Relaxed point defects in CdSnO3 (R-3)

Each is one defect in a periodic cell, named by the atoms that it adds and removes. Nearby atoms may have rearranged, and its site needn't be the most stable one. Unless it was free, the lattice is the bulk crystal's, which may come from another functional.

O in place of one Sn atom (Cd12O37Sn11, charge +3, atomic moments summing to 0.8 μB), loosely relaxed in r2SCAN:
60
Lattice="2.7378 7.9034 -5.008 8.2134 1.5807 5.008 8.2134 -1.5807 -5.008" pbc="T T T"
O 8.952 6.635 -8.707
O 11.2 6.319 -8.163
O 7.093 6.496 -6.392
O 9.8 1.692 -6.313
O 10.273 4.74 -6.155
O 12.753 6.541 -6.075
Cd 13.794 4.612 -5.461
Cd 8.111 4.748 -5.485
Cd 8.158 1.577 -4.554
Cd 5.53 6.34 -4.606
Cd 10.976 6.326 -4.481
Cd 16.422 6.293 -4.541
O 11.532 1.398 -3.715
O 9.122 3.366 -3.676
O 3.679 3.575 -3.709
O 12.045 4.542 -3.68
O 6.571 4.64 -3.667
O 8.908 6.198 -3.676
O 14.343 6.208 -3.697
O 11.907 8.173 -3.679
O 9.208 -0.529 -3.602
O 6.154 1.51 -3.631
O 14.606 3.359 -3.64
O 3.427 6.693 -3.569
O 6.401 8.124 -3.588
Sn 10.925 3.125 -2.728
Sn 5.471 3.217 -2.717
Sn 16.402 3.161 -2.693
Sn 8.265 7.868 -2.694
Sn 13.678 7.893 -2.73
Sn 5.415 0.064 -2.308
Sn 8.205 4.739 -2.328
Sn 13.659 4.729 -2.321
Sn 11.079 -0.011 -2.248
Sn 2.695 4.674 -2.239
O 10.252 1.618 -1.411
O 4.751 1.74 -1.378
O 12.53 3.306 -1.362
O 7.056 3.357 -1.351
O 9.973 4.414 -1.354
O 4.498 4.538 -1.379
O 15.458 4.493 -1.366
O 13.001 6.425 -1.365
O 12.851 -0.243 -1.34
O 15.776 1.669 -1.322
O 7.591 6.418 -1.334
O 9.887 8.035 -1.334
O 7.131 -0.139 -1.12
Cd 10.924 6.248 -0.593
Cd 2.745 1.551 -0.518
Cd 13.704 1.645 -0.539
Cd 8.279 1.731 -0.446
Cd 5.448 3.109 0.495
Cd 10.986 3.208 0.484
O 6.607 1.399 1.33
O 12.074 1.424 1.306
O 8.942 3.086 1.385
O 9.361 6.237 1.424
Sn 8.235 1.572 2.702
O 10.029 1.324 3.664
